Relaxed point defects in NdLuO3 (Pnma)

Each is one defect in a periodic cell, named by the atoms that it adds and removes. Nearby atoms may have rearranged, and its site needn't be the most stable one. Unless it was free, the lattice is the bulk crystal's, which may come from another functional.

Lu in place of one O atom (Lu17Nd16O47, charge -2, atomic moments summing to 0.6 μB), loosely relaxed in r2SCAN:
80
Lattice="0 0 11.4451 -5.9821 -8.3172 5.7226 5.9821 -8.3172 5.7226" pbc="T T T"
Nd -0.293 -2.114 3.062
O 1.214 -3.609 4.018
O -1.857 -3.867 4.671
O -0.339 -6.378 4.937
Lu 0.044 -4.291 5.712
Lu -5.923 -8.268 5.813
Nd 3.342 -6.379 5.843
Nd -2.615 -6.2 5.812
O 0.163 -2.146 6.3
O 1.844 -7.889 6.849
O -4.176 -7.555 6.918
O 1.714 -4.997 6.871
O -1.149 -7.894 7.441
O 4.777 -7.701 7.514
O -1.101 -4.868 7.474
O -2.687 -10.363 7.856
O 3.411 -10.478 8.027
Nd 0.352 -6.476 8.451
Lu -2.962 -12.432 8.618
Nd -0.347 -10.414 8.646
Lu 3.021 -8.359 8.642
Lu -2.987 -8.309 8.582
Lu 2.832 -4.315 8.586
Nd -0.089 -2.162 8.637
Lu -2.743 -4.305 8.762
O -3.286 -6.26 9.396
O 2.612 -6.338 9.397
O 1.132 -12 9.611
O 1.098 -8.847 9.634
O -4.777 -8.92 9.705
O 1.151 -3.698 9.8
O -1.772 -11.77 10.315
O 4.204 -9.017 10.338
O -1.605 -3.363 10.306
O -1.885 -8.767 10.434
O -0.281 -14.505 10.732
O -0.369 -6.264 10.715
Nd 2.788 -10.575 11.348
Nd -3.402 -10.339 11.348
Lu -0.019 -12.445 11.44
Lu 0.049 -8.357 11.482
Lu -0.043 -4.221 11.499
Nd -2.649 -6.421 11.633
Nd 3.413 -6.04 11.559
O 0.529 -10.403 12.117
O 0.31 -2.065 12.297
O 1.95 -12.838 12.58
O -4.215 -7.855 12.561
O 1.817 -7.652 12.618
O 1.832 -4.635 12.583
O -1.361 -13.067 13.072
O 4.847 -7.505 13.08
O -1.258 -7.865 13.232
O -1.191 -4.907 13.219
O 3.429 -10.339 13.601
O -3.514 -10.482 13.652
Nd 0.366 -14.392 14.15
Nd -1.149 -10.556 14.138
Nd 0.391 -6.378 14.197
Lu 1.27 -10.543 14.284
Lu 3.216 -8.169 14.28
Lu -2.989 -4.223 14.259
Lu -3.127 -8.339 14.396
O 2.739 -6.159 15.03
O -3.397 -6.28 15.069
O 1.515 -8.708 15.515
O -4.832 -8.976 15.565
O -1.997 -12.133 16.15
O -1.988 -8.935 16.148
O 4.249 -8.627 16.102
O -0.319 -14.53 16.344
Lu 0.133 -12.312 16.944
Lu -0.03 -8.552 17.016
Lu -0.023 -16.58 17.108
Nd -3.407 -10.537 17.093
Nd 2.873 -10.162 17.186
O 0.503 -10.428 18.014
O 1.802 -13.179 18.27
O -1.129 -12.863 18.882
Nd 0.323 -14.358 19.884

Lu in place of one O atom (Lu17Nd16O47, atomic moments summing to 0.7 μB), loosely relaxed in r2SCAN:
80
Lattice="0 0 11.4451 -5.9821 -8.3172 5.7226 5.9821 -8.3172 5.7226" pbc="T T T"
Nd -0.279 -2.089 3.042
O 1.221 -3.577 4.014
O -1.868 -3.833 4.676
O -0.366 -6.366 4.93
Lu 0.05 -4.274 5.699
Lu -5.923 -8.267 5.798
Nd 3.347 -6.362 5.848
Nd -2.64 -6.141 5.82
O 0.195 -2.134 6.308
O 1.859 -7.917 6.821
O -4.18 -7.532 6.905
O 1.702 -5.011 6.874
O -1.144 -7.888 7.438
O 4.797 -7.671 7.52
O -1.096 -4.862 7.458
O -2.685 -10.362 7.86
O 3.417 -10.462 7.98
Nd 0.347 -6.458 8.447
Lu -2.963 -12.437 8.62
Nd -0.338 -10.422 8.625
Lu -2.991 -8.301 8.568
Lu 3.029 -8.344 8.629
Lu 2.812 -4.326 8.588
Nd -0.104 -2.135 8.622
Lu -2.693 -4.34 8.754
O 2.592 -6.342 9.393
O -3.316 -6.25 9.401
O 1.159 -11.983 9.628
O -4.774 -8.902 9.706
O 1.148 -8.911 9.664
O 1.137 -3.674 9.775
O -1.771 -11.757 10.323
O 4.211 -8.994 10.323
O -1.632 -3.36 10.31
O -1.879 -8.763 10.42
O -0.289 -14.501 10.729
O -0.372 -6.257 10.7
Nd 2.763 -10.519 11.273
Nd -3.418 -10.318 11.295
Lu -0.018 -12.447 11.421
Lu 0.051 -8.339 11.456
Lu -0.04 -4.208 11.488
Nd -2.652 -6.422 11.627
Nd 3.382 -6.074 11.555
O 0.474 -10.405 12.145
O 0.31 -2.056 12.276
O -4.215 -7.842 12.576
O 1.808 -7.662 12.627
O 1.843 -4.626 12.565
O 1.903 -12.803 12.685
O -1.348 -12.996 13.101
O 4.843 -7.514 13.1
O -1.229 -7.908 13.236
O -1.198 -4.913 13.196
O -3.408 -10.487 13.623
O 3.428 -10.312 13.565
Nd 0.348 -14.398 14.146
Nd -1.143 -10.57 14.165
Lu 1.344 -10.54 14.213
Nd 0.365 -6.365 14.182
Lu 3.207 -8.141 14.298
Lu -2.974 -4.22 14.254
Lu -3.113 -8.318 14.394
O -3.376 -6.272 15.075
O 2.694 -6.162 15.052
O -4.828 -8.957 15.541
O 1.439 -8.809 15.457
O -1.979 -12.13 16.124
O -1.914 -9.041 16.076
O 4.182 -8.623 16.161
O -0.324 -14.52 16.35
Lu 0.09 -12.377 17.015
Lu -0.024 -16.573 17.118
Nd -3.402 -10.546 17.098
Lu -0.03 -8.488 17.051
Nd 2.849 -10.221 17.183
O 0.478 -10.438 17.937
O 1.801 -13.168 18.273
O -1.116 -12.866 18.894
Nd 0.338 -14.38 19.894

Lu in place of one O atom (Lu17Nd16O47, charge +2, atomic moments summing to 0.7 μB), loosely relaxed in r2SCAN:
80
Lattice="0 0 11.4451 -5.9821 -8.3172 5.7226 5.9821 -8.3172 5.7226" pbc="T T T"
Nd -0.306 -2.188 3.015
O 1.077 -3.817 3.891
O -1.848 -3.779 4.632
O -0.358 -6.382 4.958
Lu 0.016 -4.27 5.736
Nd 3.379 -6.264 5.769
Nd -2.672 -6.219 5.795
O 0.267 -2.175 6.345
O 1.893 -7.891 6.743
O -4.134 -7.678 6.906
O 1.775 -4.91 6.873
O -1.139 -5.061 7.395
O 4.773 -7.553 7.459
O -1.029 -8.061 7.559
O -2.652 -10.44 7.913
O 3.341 -10.405 7.971
Nd 0.475 -6.499 8.369
Lu -2.966 -12.476 8.607
Nd -0.314 -10.326 8.614
Lu -2.996 -8.397 8.638
Lu 3.096 -8.273 8.572
Lu 2.899 -4.221 8.608
Nd -0.24 -1.956 8.595
Lu -2.32 -4.886 9.082
O 2.624 -6.259 9.389
O -3.502 -6.518 9.612
O -4.748 -9.1 9.739
O 1.194 -8.797 9.714
O 1.193 -3.457 9.732
O 1.202 -11.792 9.767
O -1.663 -3.181 10.144
O 4.287 -8.978 10.208
O -0.773 -5.953 10.337
O -1.854 -11.962 10.421
O -1.789 -8.937 10.441
O -0.234 -14.445 10.81
Nd 2.776 -10.4 11.088
Nd -3.396 -10.424 11.339
Lu -0.049 -4.087 11.38
Lu 0.017 -16.566 11.525
Lu -0.023 -12.406 11.472
Lu 0.029 -8.395 11.531
Nd 3.356 -6.089 11.589
Nd -2.727 -6.446 11.819
O 0.245 -2.022 12.218
O 0.527 -10.35 12.385
O 1.82 -4.538 12.486
O -4.274 -7.888 12.64
O 1.685 -7.468 12.602
O 1.929 -12.952 12.862
O 4.762 -7.654 13.103
O -1.267 -4.767 13.09
O -1.155 -12.804 13.291
O 3.493 -10.17 13.325
O -1.222 -7.81 13.257
O -3.033 -10.412 13.594
Lu 1.79 -11.132 14.022
Nd 0.362 -14.442 14.199
Nd 0.306 -6.117 14.197
Lu 3 -8.183 14.253
Lu -3.114 -8.319 14.423
Nd -0.895 -10.272 14.473
O -3.354 -6.234 15.038
O 2.606 -6.209 15.036
O 1.268 -9.267 15.282
O -4.958 -8.712 15.413
O -1.871 -11.914 16.112
O 4.093 -8.548 16.112
O -1.941 -8.884 16.196
O -0.379 -14.551 16.383
Lu -0.007 -16.609 17.095
Lu 0.017 -8.434 17.096
Lu 0.077 -12.484 17.151
Nd -3.402 -10.487 17.174
Nd 2.809 -10.201 17.16
O 0.451 -10.462 17.893
O 1.697 -13.249 18.396
O -1.171 -13.023 18.902
Nd 0.279 -14.583 19.953
Lu 2.926 -12.496 20.002

One interstitial Lu atom (Lu17Nd16O48, charge +3), loosely relaxed in r2SCAN:
81
Lattice="0 0 11.4451 -5.9821 -8.3172 5.7226 5.9821 -8.3172 5.7226" pbc="T T T"
Lu 2.954 -4.159 2.913
Nd -0.247 -1.954 2.909
O 1.283 -3.331 4.077
O -1.622 -3.788 4.571
O -0.376 -6.427 4.785
Lu 0.397 -4.647 5.452
Lu -5.877 -8.249 5.802
Nd -2.627 -6.096 5.814
Nd 3.404 -6.488 5.875
Lu -1.334 -2.543 6.23
O 0.523 -1.94 6.688
O 1.935 -8.023 6.816
O -4.188 -7.486 6.869
O 1.858 -5.026 6.878
O -1.052 -4.513 7.257
O -1.168 -7.593 7.404
O 4.892 -7.906 7.629
O -2.72 -10.349 7.823
O 3.401 -10.435 7.943
Lu -2.973 -8.24 8.51
Nd 0.31 -6.158 8.51
Nd -0.441 -10.478 8.624
Lu 3.007 -4.232 8.565
Lu 3.003 -8.375 8.686
Nd -0.247 -2.029 9.047
O -3.26 -6.139 9.271
O 2.603 -6.332 9.382
O 1.108 -11.95 9.655
O 1.093 -8.968 9.67
O -4.861 -8.655 9.652
O 1.165 -3.704 9.694
O -1.812 -11.843 10.321
O -1.872 -8.822 10.271
O -1.802 -3.474 10.316
O 4.192 -9.184 10.551
O -0.356 -14.581 10.676
O -0.382 -6.203 10.696
Nd 2.06 -10.42 11.204
Lu -0.125 -12.575 11.449
Nd -3.235 -10.308 11.368
Lu -0.123 -8.253 11.361
Lu -0.024 -4.17 11.487
Nd -2.693 -6.208 11.554
Nd 3.291 -6.206 11.593
O 0.056 -10.38 12.136
O 0.351 -2.071 12.117
O 1.948 -12.682 12.358
O 1.745 -7.785 12.533
O -4.179 -7.653 12.626
O 1.762 -4.764 12.618
O -1.264 -7.801 13.125
O -1.231 -4.85 13.135
O -1.209 -13.227 13.173
O 4.759 -7.599 13.194
O 3.377 -10.331 13.518
O -2.682 -10.463 13.61
Nd 0.307 -6.39 14.007
Nd 0.359 -14.571 14.303
Lu 2.951 -12.406 14.338
Lu 2.989 -8.286 14.313
Lu -2.939 -4.187 14.298
Nd -0.388 -10.408 14.442
Lu -2.994 -8.315 14.354
O -3.352 -6.24 15.08
O 2.495 -6.188 15.172
O 1.074 -12.035 15.291
O 1.202 -8.966 15.397
O -4.687 -8.942 15.574
O -1.751 -9.035 16.014
O -1.853 -12.024 16.07
O 4.185 -8.792 16.115
O -0.398 -14.54 16.466
Nd -3.273 -10.477 17.03
Lu 0.07 -16.479 17.22
Lu 0.005 -12.463 17.161
Nd 2.67 -10.304 17.187
Lu -0.007 -8.379 17.153
O 0.326 -10.43 17.881
O 1.835 -13 18.262
O -1.169 -12.912 18.974
Nd 0.349 -14.449 19.917

One interstitial Lu atom (Lu17Nd16O48, charge +1), loosely relaxed in r2SCAN:
81
Lattice="0 0 11.4451 -5.9821 -8.3172 5.7226 5.9821 -8.3172 5.7226" pbc="T T T"
Nd -0.219 -2.086 2.952
O 1.365 -3.38 4.146
O -1.366 -3.949 4.317
O -0.368 -6.507 4.81
Lu 0.455 -4.724 5.504
Lu -5.906 -8.254 5.81
Nd -2.615 -6.213 5.833
Nd 3.467 -6.411 5.898
Lu -1.483 -2.807 6.042
O 0.387 -1.979 6.634
O 1.962 -7.991 6.762
O -4.167 -7.596 6.868
O 1.906 -5.02 6.958
O -1.112 -4.704 7.219
O -1.153 -7.769 7.435
O 4.852 -7.738 7.569
O -2.702 -10.394 7.829
O 3.431 -10.413 7.869
Lu 2.965 -12.427 8.64
Lu -3.011 -8.291 8.557
Nd 0.359 -6.364 8.554
Lu 2.997 -4.242 8.637
Lu -2.975 -12.478 8.665
Nd -0.409 -10.354 8.682
Lu 3.048 -8.387 8.664
Nd -0.265 -1.977 8.902
O -3.253 -6.189 9.295
O 2.667 -6.32 9.418
O 0.988 -8.623 9.536
O -4.839 -8.772 9.671
O 1.189 -3.595 9.72
O 1.213 -11.658 9.77
O -1.761 -11.838 10.325
O -1.909 -8.876 10.297
O -1.781 -3.418 10.275
O 4.284 -9.277 10.405
O -0.303 -14.511 10.721
O -0.436 -6.159 10.685
Nd -3.261 -10.353 11.415
Nd 2.034 -9.861 11.421
Lu -0.208 -8.236 11.41
Lu -0.054 -4.13 11.428
Lu 0.016 -12.446 11.458
Nd -2.725 -6.214 11.603
Nd 3.316 -6.12 11.635
O 0.339 -2.04 12.138
O -0.113 -10.347 12.242
O 1.947 -12.873 12.465
O -4.206 -7.732 12.626
O 1.692 -7.686 12.591
O 1.726 -4.693 12.649
O -1.313 -4.767 13.057
O -1.331 -7.652 13.151
O 4.708 -7.653 13.168
O -1.116 -13.02 13.266
O 3.424 -10.337 13.533
O -2.748 -10.447 13.687
Nd 0.233 -6.241 14.015
Nd 0.388 -14.498 14.287
Lu 3.007 -12.447 14.326
Lu -2.986 -8.316 14.369
Lu 2.94 -8.274 14.353
Nd -0.41 -10.532 14.466
O -3.37 -6.215 15.1
O 2.449 -6.181 15.22
O 1.12 -12.103 15.359
O 1.224 -9.099 15.421
O -4.767 -8.824 15.51
O -1.774 -9.057 16.039
O 4.18 -8.725 16.112
O -1.891 -12.073 16.192
O -0.378 -14.57 16.461
Nd -3.327 -10.471 17.057
Nd 2.698 -10.293 17.139
Lu 0.021 -8.437 17.141
Lu 0.018 -16.581 17.181
Lu 0.018 -12.496 17.224
O 0.368 -10.468 17.936
O 1.757 -13.096 18.381
O -1.185 -13.051 18.98
Nd 0.34 -14.579 19.926

One interstitial Lu atom (Lu17Nd16O48, charge -1), loosely relaxed in r2SCAN:
81
Lattice="0 0 11.4451 -5.9821 -8.3172 5.7226 5.9821 -8.3172 5.7226" pbc="T T T"
Nd -0.091 -1.985 2.919
O 1.464 -3.367 4.081
O -1.216 -3.61 4.277
O -0.289 -6.264 4.94
Lu 0.329 -4.319 5.63
Lu 0.008 -8.313 5.722
Nd 3.348 -6.49 5.901
Nd -2.635 -6.083 5.892
O 0.41 -2.059 6.45
O -4.182 -7.637 6.808
O 1.866 -7.956 6.874
O 1.859 -4.995 6.925
O -1.168 -4.526 7.291
O -1.188 -7.566 7.391
O 4.846 -7.824 7.488
O -2.668 -10.364 7.743
O 3.508 -10.412 7.76
Lu -2.944 -8.24 8.511
Nd 0.393 -6.276 8.528
Lu 3.006 -4.25 8.61
Nd -0.408 -10.447 8.672
Nd -0.239 -2.142 8.743
Lu 3.038 -12.297 8.751
Lu 2.99 -8.533 8.762
O -3.295 -6.166 9.29
O 2.667 -6.36 9.404
O 0.987 -12.079 9.612
O 0.994 -8.82 9.606
O 1.126 -3.764 9.64
O -4.645 -8.782 9.711
O -1.797 -11.889 10.197
O -1.806 -8.872 10.188
O 4.589 -8.845 10.187
O -1.828 -3.595 10.355
O -0.401 -14.624 10.652
O -0.395 -6.218 10.685
Lu -0.188 -12.588 11.422
Nd -3.069 -10.362 11.358
Lu -0.134 -8.269 11.395
Lu -5.745 -8.161 11.446
Lu -0.006 -4.174 11.471
Lu 4.251 -10.509 11.555
Nd 3.365 -6.293 11.596
Nd -2.66 -6.061 11.592
Nd 1.817 -10.474 11.651
O -0.541 -10.421 12.103
O 0.433 -2.098 12.085
O 1.745 -7.815 12.539
O 1.639 -13.005 12.618
O 1.777 -4.83 12.569
O -4.126 -7.527 12.671
O 4.802 -7.718 13.111
O -1.22 -4.825 13.143
O -1.284 -13.23 13.166
O -1.239 -7.761 13.198
O 3.471 -10.354 13.645
O -2.833 -10.424 13.731
Nd 0.301 -6.321 14.137
Nd 0.336 -14.583 14.172
Lu 2.968 -12.421 14.302
Lu 3.006 -8.307 14.31
Lu 2.985 -4.202 14.282
Nd -0.408 -10.356 14.412
Lu -3.002 -8.249 14.374
O -3.303 -6.16 15.141
O 2.612 -6.237 15.074
O 1.183 -11.825 15.416
O -4.792 -8.917 15.421
O 1.136 -8.825 15.366
O -1.805 -11.945 16.05
O -1.789 -8.91 16.057
O 4.12 -8.833 16.121
O -0.268 -14.501 16.426
Nd -3.281 -10.425 16.988
Nd 2.64 -10.385 17.106
Lu 0.026 -12.441 17.151
Lu -5.951 -8.326 17.154
O 0.299 -10.379 17.898
O 1.858 -12.877 18.314
O -1.184 -13.048 18.873
Nd 0.395 -14.402 19.943

One interstitial Lu atom (Lu17Nd16O48, charge -3, atomic moments summing to 1.4 μB), loosely relaxed in r2SCAN:
81
Lattice="0 0 11.4451 -5.9821 -8.3172 5.7226 5.9821 -8.3172 5.7226" pbc="T T T"
Nd -0.177 -1.883 2.87
Lu 2.874 -4.117 2.998
O -1.04 -3.694 4.069
O 1.576 -2.85 4.199
O -0.375 -6.324 4.957
Lu 0.569 -4.401 5.372
Nd 3.336 -6.215 5.632
Lu 0.033 -8.289 5.753
Nd -2.625 -6.218 5.879
Lu -1.581 -2.777 5.924
O 0.42 -2.042 6.614
O -4.018 -8.011 6.651
O 1.971 -7.854 6.747
O 1.842 -4.901 7.017
O -1.205 -4.622 7.311
O -1.18 -7.647 7.465
O 4.911 -7.961 7.595
O -2.67 -10.364 7.81
O 3.412 -10.412 7.807
Nd 0.351 -6.204 8.488
Nd -0.445 -10.456 8.633
Lu 2.995 -8.383 8.638
Lu -3.011 -8.269 8.573
Lu 3.042 -4.297 8.698
Lu 3.046 -12.382 8.766
Nd -0.274 -2.182 8.852
O 0.925 -8.675 9.44
O -3.29 -6.201 9.385
O 0.943 -12.012 9.526
O -4.965 -8.447 9.542
O 2.728 -6.348 9.499
O 1.118 -3.797 9.695
O -1.887 -8.937 10.279
O -1.86 -3.586 10.304
O -1.808 -12.144 10.432
O 4.268 -9.141 10.45
O -0.449 -6.216 10.649
O -0.295 -14.591 10.667
Nd 1.959 -10.034 11.276
Lu 0.009 -16.589 11.433
Lu -0.176 -8.217 11.375
Lu 0.137 -12.589 11.528
Lu -5.875 -8.305 11.51
Lu -0.064 -4.211 11.498
Nd -2.915 -10.487 11.578
Nd -2.732 -6.134 11.631
Nd 3.37 -6.158 11.779
O 0.299 -2.115 12.049
O -0.315 -10.438 12.147
O 1.751 -7.757 12.495
O 1.723 -4.704 12.637
O -4.183 -7.63 12.657
O 1.55 -13.557 12.876
O 4.816 -7.673 13.14
O -1.297 -4.943 13.094
O -1.258 -13.166 13.18
O -1.263 -7.872 13.21
O 3.44 -10.419 13.502
O -2.755 -10.452 13.879
Lu 2.886 -12.488 14.244
Lu 3.037 -8.398 14.228
Nd 0.417 -6.357 14.167
Nd 0.23 -14.651 14.366
Nd -0.426 -10.285 14.45
Lu -3.045 -8.251 14.403
O 2.943 -6.33 14.694
O -3.383 -6.204 15.118
O 1.143 -8.736 15.334
O 1.166 -11.768 15.412
O -4.806 -8.972 15.451
O 4.179 -8.908 16.028
O -1.769 -8.906 16.075
O -1.834 -11.938 16.161
O -0.33 -14.493 16.612
Nd -3.347 -10.353 17.07
Nd 2.686 -10.363 17.107
Lu 0.022 -12.398 17.18
O 0.369 -10.346 17.909
O 1.816 -12.931 18.335
O -1.204 -12.866 18.936
Nd 0.308 -14.367 19.902

One interstitial Lu atom (Lu17Nd16O48, charge -2, atomic moments summing to 0.5 μB), loosely relaxed in r2SCAN:
81
Lattice="0 0 11.4451 -5.9821 -8.3172 5.7226 5.9821 -8.3172 5.7226" pbc="T T T"
Nd 0.043 -2.01 2.909
O -1.076 -3.598 4.157
O 1.541 -3.39 4.169
O -0.312 -6.262 4.976
Lu -0.013 -8.314 5.722
Lu 0.315 -4.314 5.673
Nd 3.338 -6.522 5.909
Nd -2.669 -6.04 5.901
O 0.388 -2.069 6.48
O 1.866 -8.003 6.869
O -4.228 -7.642 6.851
O 1.846 -5.041 6.94
O 4.815 -7.797 7.432
O -1.174 -7.596 7.413
O -1.149 -4.547 7.356
O 3.526 -10.427 7.727
O -2.718 -10.352 7.763
Lu -2.937 -8.211 8.526
Nd 0.419 -6.321 8.534
Lu 2.997 -4.25 8.598
Nd -0.413 -10.41 8.671
Nd -0.276 -2.162 8.744
Lu 3.065 -12.278 8.783
Lu 3.037 -8.578 8.798
O -3.32 -6.157 9.312
O 2.701 -6.371 9.406
O 0.957 -12.073 9.56
O 0.986 -8.773 9.593
O 1.126 -3.775 9.641
O -4.516 -8.849 9.83
O 4.786 -8.931 10.016
O -1.757 -11.838 10.18
O -1.767 -8.842 10.191
O -1.832 -3.557 10.334
O -0.397 -14.608 10.634
O -0.401 -6.216 10.684
Nd -3.066 -10.327 11.346
Lu -0.176 -12.577 11.41
Lu -0.11 -8.255 11.421
Lu 4.251 -10.513 11.466
Lu -5.761 -8.173 11.459
Lu -0.033 -4.17 11.458
Nd 1.798 -10.478 11.558
Nd 3.331 -6.283 11.612
Nd -2.676 -6.076 11.606
O 0.413 -2.092 12.037
O -0.53 -10.409 12.12
O 1.774 -4.734 12.575
O 1.561 -13.046 12.718
O 1.64 -7.656 12.655
O -4.13 -7.543 12.682
O -1.309 -13.231 13.132
O 4.804 -7.686 13.123
O -1.253 -4.848 13.104
O -1.251 -7.76 13.213
O 3.453 -10.36 13.573
O -2.83 -10.433 13.725
Nd 0.293 -14.594 14.163
Nd 0.269 -6.28 14.166
Lu 2.948 -12.414 14.304
Lu 2.987 -8.311 14.274
Lu 3.009 -4.217 14.308
Nd -0.413 -10.349 14.417
Lu -3.012 -8.262 14.39
O -3.304 -6.177 15.146
O 2.61 -6.234 15.085
O 1.187 -11.793 15.437
O -4.789 -8.953 15.425
O 1.129 -8.821 15.371
O -1.806 -11.965 16.036
O -1.789 -8.949 16.052
O 4.116 -8.836 16.085
O -0.275 -14.515 16.429
Nd -3.293 -10.456 17
Lu 0.023 -12.448 17.148
Nd 2.623 -10.357 17.115
Lu -5.958 -8.322 17.133
O 0.269 -10.387 17.889
O 1.837 -12.903 18.323
O -1.197 -13.042 18.859
Nd 0.409 -14.383 19.917

One interstitial Lu atom (Lu17Nd16O48, atomic moments summing to 0.7 μB), loosely relaxed in r2SCAN:
81
Lattice="0 0 11.4451 -5.9821 -8.3172 5.7226 5.9821 -8.3172 5.7226" pbc="T T T"
Nd -0.144 -1.904 2.884
Lu -2.909 -4.058 2.996
O 1.491 -3.233 4.08
O -1.17 -3.584 4.214
O -0.31 -6.254 4.925
Lu 0.386 -4.325 5.551
Lu -0.011 -8.293 5.736
Nd 3.355 -6.502 5.873
Nd -2.645 -6.028 5.903
O 0.419 -2.046 6.462
O 1.893 -7.995 6.826
O -4.167 -7.606 6.787
O 1.878 -4.982 6.892
O -1.13 -4.438 7.259
O -1.189 -7.498 7.396
O 4.871 -7.909 7.52
O 3.455 -10.428 7.82
O -2.663 -10.332 7.751
Lu -2.935 -8.241 8.493
Nd 0.325 -6.108 8.507
Lu 3.029 -4.273 8.597
Nd -0.395 -10.526 8.659
Lu 2.96 -8.472 8.713
Nd -0.236 -2.17 8.791
O -3.253 -6.133 9.272
O 2.608 -6.366 9.39
O 1.024 -12.112 9.639
O -4.798 -8.574 9.589
O 1.096 -3.837 9.612
O 1.072 -9.01 9.678
O -1.804 -11.897 10.227
O -1.851 -8.831 10.233
O 4.394 -8.885 10.323
O -1.789 -3.553 10.334
O -0.396 -14.637 10.634
O -0.383 -6.244 10.69
Lu -0.19 -12.621 11.437
Nd -3.05 -10.359 11.412
Lu -0.101 -8.287 11.375
Lu -5.803 -8.16 11.454
Lu -0.013 -4.195 11.493
Lu 4.319 -10.62 11.604
Nd 1.817 -10.513 11.623
Nd 3.355 -6.271 11.575
Nd -2.673 -6.125 11.565
O -0.468 -10.458 12.114
O 0.417 -2.112 12.079
O 1.77 -7.813 12.527
O -4.124 -7.598 12.649
O 1.794 -4.805 12.561
O 1.599 -12.97 12.675
O -1.306 -13.324 13.143
O 4.799 -7.629 13.134
O -1.25 -4.906 13.115
O -1.209 -7.869 13.21
O 3.456 -10.33 13.62
O -2.805 -10.458 13.747
Nd 0.303 -6.391 14.136
Nd 0.365 -14.64 14.194
Lu 2.957 -12.39 14.328
Lu 3.029 -8.278 14.302
Lu 2.966 -4.169 14.292
Nd -0.421 -10.306 14.441
Lu -3.008 -8.258 14.393
O -3.3 -6.197 15.143
O 2.584 -6.196 15.085
O 1.104 -8.74 15.323
O 1.214 -11.745 15.443
O -4.759 -8.988 15.454
O -1.814 -11.986 16.059
O -1.775 -8.949 16.056
O 4.131 -8.827 16.111
O -0.291 -14.491 16.436
Nd -3.272 -10.447 17.002
Lu 0.038 -12.431 17.144
Nd 2.646 -10.355 17.133
Lu -5.925 -8.318 17.145
O 0.301 -10.368 17.89
O 1.86 -12.924 18.305
O -1.144 -12.933 18.922
Nd 0.394 -14.387 19.918

One interstitial Lu atom (Lu17Nd16O48, charge +2, atomic moments summing to 0.8 μB), loosely relaxed in r2SCAN:
81
Lattice="0 0 11.4451 -5.9821 -8.3172 5.7226 5.9821 -8.3172 5.7226" pbc="T T T"
Nd -0.216 -2.032 2.946
O 1.405 -3.282 4.134
O -1.292 -3.914 4.285
O -0.411 -6.525 4.764
Lu 0.559 -4.773 5.374
Lu -5.875 -8.253 5.804
Nd -2.584 -6.172 5.828
Nd 3.512 -6.428 5.923
Lu -1.506 -2.869 6.082
O 0.367 -2.031 6.6
O 1.955 -7.986 6.771
O -4.184 -7.493 6.873
O 1.934 -5.01 6.909
O -1.015 -4.711 7.179
O -1.151 -7.743 7.427
O 4.852 -7.802 7.574
O -2.717 -10.368 7.814
O 3.441 -10.426 7.868
Lu -3.014 -8.275 8.526
Nd 0.356 -6.302 8.513
Lu 2.993 -12.443 8.623
Nd -0.412 -10.383 8.647
Lu 3.011 -4.257 8.612
Lu -2.988 -12.455 8.659
Lu 3.026 -8.408 8.656
Nd -0.234 -2.007 8.9
O -3.265 -6.149 9.246
O 2.681 -6.339 9.389
O 1.004 -8.696 9.564
O -4.918 -8.631 9.63
O 1.191 -11.696 9.701
O 1.172 -3.673 9.692
O -1.785 -3.402 10.242
O -1.735 -11.834 10.321
O -1.965 -8.816 10.319
O 4.221 -9.269 10.448
O -0.284 -14.519 10.697
O -0.437 -6.187 10.666
Lu 0.041 -12.475 11.429
Nd -3.229 -10.357 11.445
Nd 2.042 -9.958 11.42
Lu -0.213 -8.24 11.368
Lu -0.073 -4.146 11.423
Lu 5.962 -8.289 11.504
Nd -2.767 -6.26 11.577
Nd 3.308 -6.127 11.615
O 0.339 -2.058 12.133
O -0.097 -10.356 12.214
O 2.189 -12.548 12.25
O 1.696 -7.739 12.573
O -4.239 -7.758 12.656
O 1.713 -4.719 12.651
O -1.347 -4.839 13.014
O -1.343 -7.716 13.114
O -1.1 -13.079 13.225
O 4.693 -7.592 13.19
O 3.446 -10.279 13.532
O -2.746 -10.466 13.702
Nd 0.204 -6.29 13.973
Lu 2.966 -12.415 14.323
Nd 0.338 -14.582 14.369
Lu -2.991 -8.311 14.391
Lu 2.952 -8.255 14.36
Nd -0.427 -10.512 14.46
O -3.356 -6.221 15.099
O 1.079 -12.125 15.296
O 2.341 -6.101 15.308
O 1.223 -9.09 15.402
O -4.724 -8.907 15.552
O -1.759 -9.089 16.033
O 4.191 -8.705 16.109
O -1.898 -12.115 16.179
O -0.381 -14.578 16.528
Nd -3.326 -10.5 17.033
Nd 2.719 -10.262 17.15
Lu 0.018 -8.435 17.131
Lu 0.022 -12.479 17.21
O 0.388 -10.464 17.909
O 1.767 -13.099 18.354
O -1.181 -12.986 18.977
Nd 0.349 -14.525 19.898
